Relaxed surfaces of GaAs (F-43m)

Miller indices refer to the conventional cell with roughly a = 5.7 Å. A slab's termination, or an adsorbate's site, needn't be the most stable one. Unless it was free, the lattice is the bulk crystal's, which may come from another functional.

A (110) slab (4 As and 4 Ga atoms), relaxed in r2SCAN:
8
Lattice="4.0068 0 0 0 5.6665 0 0 0 19.9502" pbc="T T F"
As 2.003 1.437 6.724
Ga 0 0.266 7.434
Ga 2.003 2.684 8.854
As 0 4.111 9.024
As 2.003 1.278 10.927
Ga 0 5.517 11.096
Ga 2.003 3.099 12.517
As 0 4.271 13.227

A (110) slab with O added as an adsorbate (8 As, 8 Ga and 1 O atoms), relaxed in r2SCAN with the first 8 atoms held:
17
Lattice="4.0068 5.6665 0 -4.0068 5.6665 0 0 0 19.9502" pbc="T T F"
As -2.003 7.104 5.474
As 2.003 7.104 5.474
Ga 0 0.266 6.184
Ga 0 5.933 6.184
Ga -2.003 8.351 7.604
Ga 2.003 8.351 7.604
As 0 4.111 7.774
As 0 9.778 7.774
As 1.986 6.877 9.615
As -1.946 6.996 9.701
Ga 0.059 11.229 9.835
Ga -0.01 5.433 9.881
Ga 2.215 3.215 11.238
Ga 1.796 8.498 11.348
As 0.155 10.06 12.002
As 0.303 4.379 12.147
O -0.697 2.894 12.327

A (110) slab with S added as an adsorbate (8 As, 8 Ga and 1 S atoms), relaxed in r2SCAN with the first 8 atoms held:
17
Lattice="4.0068 5.6665 0 -4.0068 5.6665 0 0 0 19.9502" pbc="T T F"
As -2.003 7.104 5.474
As 2.003 7.104 5.474
Ga 0 0.266 6.184
Ga 0 5.933 6.184
Ga -2.003 8.351 7.604
Ga 2.003 8.351 7.604
As 0 4.111 7.774
As 0 9.778 7.774
As -1.946 6.929 9.639
As 2.006 7.027 9.73
Ga 0.005 11.213 9.74
Ga 0.07 5.464 9.894
Ga -1.978 3.233 11.358
Ga 1.116 2.2 11.642
As -0.047 10.037 11.893
As 0.054 4.295 12.082
S -3.407 6.201 13.087

A (110) slab with S added as an adsorbate (8 As, 8 Ga and 1 S atoms), relaxed in r2SCAN with the first 8 atoms held:
17
Lattice="4.0068 5.6665 0 -4.0068 5.6665 0 0 0 19.9502" pbc="T T F"
As -2.003 7.104 5.474
As 2.003 7.104 5.474
Ga 0 0.266 6.184
Ga 0 5.933 6.184
Ga -2.003 8.351 7.604
Ga 2.003 8.351 7.604
As 0 4.111 7.774
As 0 9.778 7.774
As -1.995 6.894 9.634
As 1.995 7.023 9.705
Ga 0.056 5.483 9.83
Ga -0.044 11.201 9.861
Ga -2.253 3.239 11.245
Ga -1.922 8.441 11.465
As -0.23 10.014 12.022
As -0.457 4.62 12.11
S 0.374 2.624 12.869

A (110) slab with S added as an adsorbate (8 As, 8 Ga and 1 S atoms), relaxed in r2SCAN with the first 8 atoms held:
17
Lattice="4.0068 5.6665 0 -4.0068 5.6665 0 0 0 19.9502" pbc="T T F"
As -2.003 7.104 5.474
As 2.003 7.104 5.474
Ga 0 0.266 6.184
Ga 0 5.933 6.184
Ga -2.003 8.351 7.604
Ga 2.003 8.351 7.604
As 0 4.111 7.774
As 0 9.778 7.774
As -2.01 6.966 9.697
As 2.01 6.964 9.696
Ga 0 5.537 9.782
Ga 0.001 11.166 9.882
Ga -1.824 8.608 11.482
Ga 1.824 8.599 11.486
As 0 4.177 11.826
As 0.003 10.042 12.097
S 0.008 6.036 12.975

A (110) slab (8 As and 8 Ga atoms), relaxed in r2SCAN with the first 8 atoms held:
16
Lattice="4.0068 5.6665 0 -4.0068 5.6665 0 0 0 19.9502" pbc="T T F"
As -2.003 7.104 5.474
As 2.003 7.104 5.474
Ga 0 0.266 6.184
Ga 0 5.933 6.184
Ga -2.003 8.351 7.604
Ga 2.003 8.351 7.604
As 0 4.111 7.774
As 0 9.778 7.774
As -1.999 6.945 9.677
As 2.008 6.944 9.676
Ga 0.004 5.516 9.848
Ga 0.004 11.182 9.847
Ga -1.993 3.097 11.267
Ga 2.015 3.099 11.269
As 0.009 4.269 11.978
As 0.011 9.936 11.979

A (110) slab with N added as an adsorbate (8 As, 8 Ga and 1 N atoms, net moment 1 μB), relaxed in RPBE with the first 8 atoms held:
17
Lattice="4.1045 5.8047 0 -4.1045 5.8047 0 0 0 20.0968" pbc="T T F"
As -2.052 7.275 5.465
As 2.052 7.275 5.465
Ga 0 0.271 6.198
Ga 0 6.076 6.198
Ga -2.052 8.555 7.64
Ga 2.052 8.555 7.64
As 0 4.215 7.833
As 0 10.02 7.833
As 2.051 7.112 9.791
As -2.033 7.167 9.785
Ga -0.028 5.646 9.925
Ga 0.025 11.477 9.974
Ga -2.089 3.263 11.319
N -0.505 4.407 11.327
Ga -1.81 8.763 11.71
As 0.08 10.268 12.197
As 0.135 3.523 12.835

A (100) slab (10 As and 10 Ga atoms), relaxed in r2SCAN+rVV10:
20
Lattice="5.6459 0 0 0 5.6459 0 0 0 28.0547" pbc="T T F"
Ga 0 0 8.109
As 1.612 1.612 8.253
As 4.034 4.034 8.253
Ga 2.823 0 9.77
Ga 0 2.823 9.771
As 4.236 1.41 11.206
As 1.41 4.236 11.206
Ga 0 0 12.618
Ga 2.823 2.823 12.613
As 1.411 1.413 14.027
As 4.234 4.233 14.027
Ga 2.823 0 15.437
Ga 0 2.823 15.441
As 4.233 1.41 16.849
As 1.413 4.236 16.849
Ga 0 0 18.285
Ga 2.823 2.823 18.284
As 1.211 1.612 19.802
As 4.435 4.034 19.802
Ga 2.823 0 19.946

A (100) slab with As2 beyond the crystal's formula (10 As and 8 Ga atoms, net moment 1.7 μB), relaxed in r2SCAN+rVV10:
18
Lattice="5.6459 0 0 0 5.6459 0 0 0 25.2318" pbc="T T F"
As 3.679 0.847 7.041
As 1.967 4.799 7.041
Ga 2.823 2.823 8.322
Ga 0 0 8.354
As 1.337 1.51 9.792
As 4.309 4.136 9.792
Ga 2.823 0 11.089
Ga 0 2.823 11.314
As 4.234 1.34 12.616
As 1.411 4.306 12.616
Ga 2.823 2.823 13.918
Ga 0 0 14.143
As 1.486 1.51 15.44
As 4.16 4.136 15.44
Ga 2.823 0 16.878
Ga 0 2.823 16.909
As 4.79 0.847 18.19
As 0.856 4.799 18.19

A (100) slab with Ga2 beyond the crystal's formula (8 As and 10 Ga atoms), relaxed in r2SCAN+rVV10:
18
Lattice="5.6459 0 0 0 5.6459 0 0 0 28.0547" pbc="T T F"
As 4.56 4.465 8.144
Ga 0.605 0.502 8.811
Ga 5.548 2.826 9.694
Ga 2.925 5.447 9.706
As 4.173 1.348 11.175
As 1.443 4.055 11.176
Ga 0.008 5.546 12.542
Ga 2.826 2.719 12.685
As 1.411 1.266 14.027
As 4.234 4.18 14.027
Ga 5.643 2.719 15.37
Ga 2.815 5.546 15.513
As 4.296 1.348 16.88
As 1.38 4.055 16.879
Ga 5.544 5.447 18.349
Ga 2.921 2.826 18.361
Ga 2.218 0.502 19.244
As 3.908 4.465 19.911

A (100) slab with As4 beyond the crystal's formula (12 As and 8 Ga atoms), relaxed in r2SCAN+rVV10:
20
Lattice="5.6459 0 0 0 5.6459 0 0 0 30.8777" pbc="T T F"
As 2.214 3.533 9.154
As 1.369 1.425 9.703
As 4.327 4.367 9.701
Ga 2.815 0.123 11.18
Ga 5.599 2.905 11.191
As 4.261 1.454 12.633
As 1.399 4.328 12.607
Ga 2.818 2.905 13.999
Ga 0.022 0.056 14.055
As 1.411 1.506 15.439
As 4.234 4.293 15.439
Ga 2.801 0.056 16.823
Ga 0.005 2.905 16.879
As 4.208 1.454 18.244
As 1.424 4.328 18.27
Ga 0.008 0.123 19.698
Ga 2.87 2.905 19.687
As 1.454 1.425 21.175
As 4.142 4.367 21.177
As 0.609 3.533 21.724

A (100) slab with As3 beyond the crystal's formula (6 As and 3 Ga atoms), relaxed in r2SCAN+rVV10:
9
Lattice="3.9922 0 0 0 3.9922 0 0 0 28.0547" pbc="T T F"
As 1.774 2.218 8.273
As 1.774 0.222 9.754
Ga 3.77 0.222 11.195
As 3.77 2.218 12.607
Ga 1.774 2.218 14.027
As 1.774 0.222 15.447
Ga 3.77 0.222 16.86
As 3.77 2.218 18.3
As 1.774 2.218 19.782
